Relaxed surfaces of Ti6Ni7Al16 (Fm-3m)

Miller indices refer to the conventional cell with roughly a = 11.8 Å. A slab's termination, or an adsorbate's site, needn't be the most stable one. Unless it was free, the lattice is the bulk crystal's, which may come from another functional.

A (111) slab (32 Al, 14 Ni and 12 Ti atoms), relaxed in r2SCAN with the first 22 atoms held:
58
Lattice="8.2968 0 0 -4.1484 7.1853 0 0 0 26.9061" pbc="T T F"
Ni 0 2.395 11.543
Ni -2.074 5.988 11.543
Ni 2.074 5.988 11.543
Al 0 4.79 12.512
Al 1.447 0.835 12.646
Al 6.85 0.835 12.646
Al 4.148 5.515 12.646
Ti 4.148 0.644 12.782
Ti 2.632 3.271 12.782
Ti 5.665 3.271 12.782
Al 0 2.51 14.124
Al -1.974 5.93 14.124
Al 1.974 5.93 14.124
Ni 2.074 1.198 14.93
Ni 6.223 1.198 14.93
Al 4.148 2.395 14.852
Ni 0 4.79 14.93
Ni 4.148 4.79 14.93
Al 0 0 15.009
Al -1.974 3.65 15.736
Al 1.974 3.65 15.736
Al 0 7.07 15.736
Al 1.969 1.137 7.463
Al 6.328 1.137 7.463
Al 4.148 4.912 7.463
Al 0 4.79 7.786
Al 4.148 2.395 8.018
Ni 0 0 8.229
Ni 4.148 0.044 8.227
Ni 2.112 3.571 8.227
Ni 6.185 3.571 8.227
Al 0 2.325 8.877
Al -2.134 6.023 8.877
Al 2.134 6.023 8.877
Ti 2.621 1.513 10.301
Ti 5.676 1.513 10.301
Ti 4.148 4.159 10.301
Al -1.443 3.957 10.432
Al 1.443 3.957 10.432
Al 0 6.457 10.432
Al 0 0 10.558
Ti 0 1.782 17.092
Ti -2.605 6.294 17.092
Ti 2.605 6.294 17.092
Al 2.71 1.565 17.217
Al 5.587 1.565 17.217
Al 4.148 4.056 17.217
Al 0 4.79 17.405
Ni -2.053 3.605 18.314
Ni 2.053 3.605 18.314
Ni 0 7.161 18.314
Al 4.148 2.395 19.267
Ti 1.403 0.81 19.381
Ti 6.894 0.81 19.381
Ti 4.148 5.566 19.381
Al 0 3.166 19.576
Al -1.407 5.602 19.576
Al 1.407 5.602 19.576

A (110) slab (48 Al, 21 Ni and 18 Ti atoms), relaxed in r2SCAN with the first 29 atoms held:
87
Lattice="8.2968 0 0 0 11.7335 0 0 0 25.6985" pbc="T T F"
Ni 0 0 11.498
Al 1.447 1.91 11.498
Al 6.85 1.91 11.498
Ti 4.148 2.145 11.498
Al 2.174 4.471 11.498
Al 6.123 4.471 11.498
Ni 0 5.867 11.498
Ni 4.148 5.867 11.498
Al 2.174 7.263 11.498
Al 6.123 7.263 11.498
Ti 4.148 9.588 11.498
Al 1.447 9.823 11.498
Al 6.85 9.823 11.498
Al 0 3.956 12.945
Al 0 7.777 12.945
Ti 2.632 0 13.015
Ti 5.665 0 13.015
Al 4.148 4.471 13.473
Al 4.148 7.263 13.473
Ni 2.074 2.933 13.573
Ni 6.223 2.933 13.573
Ni 2.074 8.8 13.573
Ni 6.223 8.8 13.573
Al 0 1.396 13.673
Al 0 10.337 13.673
Ti 1.517 5.867 14.13
Ti 6.78 5.867 14.13
Al 4.148 1.91 14.2
Al 4.148 9.823 14.2
Al 2.719 3.979 7.184
Al 5.578 3.979 7.184
Al 2.719 7.754 7.184
Al 5.578 7.754 7.184
Al 1.957 1.393 7.347
Al 6.34 1.393 7.347
Al 1.957 10.341 7.347
Al 6.34 10.341 7.347
Ni 0 0 7.421
Ni 4.148 0 7.516
Ti 0 3.545 7.495
Ti 0 8.188 7.495
Ni 4.148 5.867 7.566
Al 4.148 1.954 8.752
Al 4.148 9.779 8.752
Ti 1.506 5.867 8.86
Ti 6.791 5.867 8.86
Al 0 1.376 9.327
Al 0 10.357 9.327
Ni 2.079 2.954 9.434
Ni 6.218 2.954 9.434
Ni 2.079 8.779 9.434
Ni 6.218 8.779 9.434
Al 4.148 4.458 9.516
Al 4.148 7.276 9.516
Ti 2.649 0 9.98
Ti 5.648 0 9.98
Al 0 3.957 10.077
Al 0 7.777 10.077
Ni 4.148 5.867 15.543
Al 1.963 1.417 15.642
Al 6.334 1.417 15.642
Al 1.963 10.316 15.642
Al 6.334 10.316 15.642
Ni 0 0 15.681
Ni 4.148 0 15.669
Ti 0 3.822 15.651
Al 2.728 3.964 15.66
Al 5.568 3.964 15.66
Al 2.728 7.77 15.66
Al 5.568 7.77 15.66
Ti 0 7.911 15.651
Ti 1.508 5.867 17.103
Ti 6.789 5.867 17.103
Al 4.148 1.916 17.339
Al 4.148 9.817 17.339
Ni 1.981 2.928 17.63
Ni 6.315 2.928 17.63
Ni 1.981 8.805 17.63
Ni 6.315 8.805 17.63
Al 0 1.462 17.757
Al 0 10.272 17.757
Al 4.148 4.523 17.869
Al 4.148 7.211 17.869
Ti 2.408 0 17.962
Ti 5.889 0 17.962
Al 0 4.06 18.412
Al 0 7.674 18.412

A (331) slab (64 Al, 28 Ni and 24 Ti atoms), relaxed in r2SCAN with the first 46 atoms held:
116
Lattice="8.2968 0 0 4.1484 18.0825 0 0 0 25.459" pbc="T T F"
Ti 5.665 12.024 10.757
Ti 10.928 12.024 10.757
Ni 0 0 10.887
Ni 4.148 0 10.887
Ni 2.074 9.041 10.887
Ni 6.223 9.041 10.887
Ti 1.517 6.058 11.018
Ti 6.78 6.058 11.018
Al 6.123 16.724 11.208
Al 10.471 16.724 11.208
Al 4.148 7.568 11.337
Al 8.297 8.189 11.733
Ti 4.148 14.46 11.741
Al 6.85 14.232 11.795
Al 9.744 14.232 11.795
Al 4.148 2.191 11.857
Al 4.148 4.85 11.978
Ni 2.074 3.331 12.233
Ni 6.223 3.331 12.233
Ni 8.297 12.372 12.233
Al 8.297 1.812 12.489
Al 8.297 4.471 12.609
Ti 4.148 10.284 12.725
Al 6.85 10.513 12.671
Al 9.744 10.513 12.671
Al 8.297 16.555 12.734
Al 4.148 17.177 13.129
Al 2.174 8.021 13.259
Al 6.123 8.021 13.259
Ti 2.632 0.604 13.449
Ti 5.665 0.604 13.449
Ni 4.148 6.662 13.579
Ni 8.297 6.662 13.579
Ni 6.223 15.703 13.579
Ni 10.371 15.703 13.579
Ti 5.665 12.72 13.71
Ti 10.928 12.72 13.71
Al 2.174 5.303 13.899
Al 6.123 5.303 13.899
Al 8.297 14.23 14.029
Ti 4.148 3.04 14.433
Al 4.148 14.851 14.424
Al 1.447 2.811 14.487
Al 6.85 2.811 14.487
Al 8.297 8.853 14.549
Al 8.297 11.512 14.67
Al 8.297 3.266 7.278
Al 4.148 3.899 7.77
Al 6.334 12.783 8.011
Al 10.259 12.783 8.011
Ni 1.979 2.354 8.325
Ni 6.318 2.354 8.325
Ti 1.366 5.339 8.263
Ti 6.931 5.339 8.263
Ni 8.297 11.443 8.294
Ni 4.148 11.507 8.333
Al 8.297 0.92 8.513
Al 6.339 10.099 8.513
Al 10.254 10.099 8.513
Ti 6.554 17.563 8.601
Ti 10.04 17.563 8.601
Al 4.148 1.472 8.842
Al 2.725 7.602 8.984
Al 5.572 7.602 8.984
Ti 8.297 7.879 9.056
Al 4.148 13.688 9.067
Al 4.148 16.264 9.202
Ni 4.148 5.753 9.542
Ni 6.16 14.819 9.557
Ni 10.434 14.819 9.557
Al 8.297 15.897 9.677
Al 8.297 13.259 9.779
Al 2.722 3.859 9.978
Al 5.575 3.859 9.978
Al 4.148 9.867 9.994
Ti 8.297 3.599 10.061
Al 8.297 10.516 10.423
Al 1.973 1.367 10.578
Al 6.324 1.367 10.578
Ni 8.297 0.942 14.823
Ni 6.21 9.982 14.95
Ni 10.384 9.982 14.95
Al 4.148 8.553 15.167
Al 4.148 11.159 15.332
Al 5.57 17.182 15.345
Al 11.024 17.182 15.345
Ti 8.297 17.001 15.396
Al 8.297 5.245 15.77
Al 4.148 5.673 15.771
Ti 1.711 7.3 15.959
Ti 6.586 7.3 15.959
Al 6.302 14.655 16.042
Al 10.291 14.655 16.042
Ni 2.145 4.222 16.245
Ni 6.152 4.222 16.245
Ni 4.148 13.337 16.2
Ti 2.669 1.316 16.329
Ti 5.628 1.316 16.329
Ni 8.297 13.29 16.271
Al 6.295 11.97 16.648
Al 10.298 11.97 16.648
Al 8.297 2.751 16.742
Ti 8.297 9.994 16.93
Al 4.148 3.42 17.349
Ni 4.148 7.594 17.344
Al 8.297 0.133 17.395
Al 2.61 9.433 17.439
Al 5.687 9.433 17.439
Al 4.148 15.517 17.378
Ni 6.299 16.753 17.476
Ni 10.295 16.753 17.476
Al 8.297 15.293 17.741
Ti 8.297 7.343 17.927
Al 2.708 5.775 18.006
Al 5.589 5.775 18.006
Al 8.297 17.941 18.048

A (100) slab (32 Al, 14 Ni and 12 Ti atoms), relaxed in r2SCAN with the first 21 atoms held:
58
Lattice="8.2968 0 0 0 8.2968 0 0 0 25.9192" pbc="T T F"
Ni 0 0 11.306
Ni 4.148 0 11.306
Ti 2.632 2.632 11.306
Ti 5.665 2.632 11.306
Ni 0 4.148 11.306
Ti 2.632 5.665 11.306
Ti 5.665 5.665 11.306
Al 1.974 0 12.702
Al 6.323 0 12.702
Al 0 1.974 12.702
Al 0 6.323 12.702
Al 4.148 1.447 13.217
Al 1.447 4.148 13.217
Al 6.85 4.148 13.217
Al 4.148 6.85 13.217
Ti 4.148 4.148 13.452
Ni 2.074 2.074 14.24
Ni 6.223 2.074 14.24
Ni 2.074 6.223 14.24
Ni 6.223 6.223 14.24
Ti 0 0 15.028
Al 2.754 0 7.384
Al 5.542 0 7.384
Al 0 2.754 7.384
Al 0 5.542 7.384
Ti 0 0 8.151
Ni 1.901 1.901 8.571
Ni 6.396 1.901 8.571
Ni 1.901 6.396 8.571
Ni 6.396 6.396 8.571
Al 4.148 1.486 9.26
Al 1.486 4.148 9.26
Al 6.811 4.148 9.26
Al 4.148 6.811 9.26
Ti 4.148 4.148 9.493
Al 2.044 0 10.035
Al 6.253 0 10.035
Al 0 2.044 10.035
Al 0 6.253 10.035
Al 2.707 0 15.28
Al 5.59 0 15.28
Al 0 2.707 15.28
Al 0 5.59 15.28
Al 4.148 2.194 15.732
Al 2.194 4.148 15.732
Al 6.103 4.148 15.732
Al 4.148 6.103 15.732
Ti 1.633 1.633 17.105
Ti 6.664 1.633 17.105
Ni 4.148 4.148 17.077
Ti 1.633 6.664 17.105
Ti 6.664 6.664 17.105
Ni 4.148 0 17.209
Ni 0 4.148 17.209
Al 4.148 2.088 18.41
Al 2.088 4.148 18.41
Al 6.209 4.148 18.41
Al 4.148 6.209 18.41
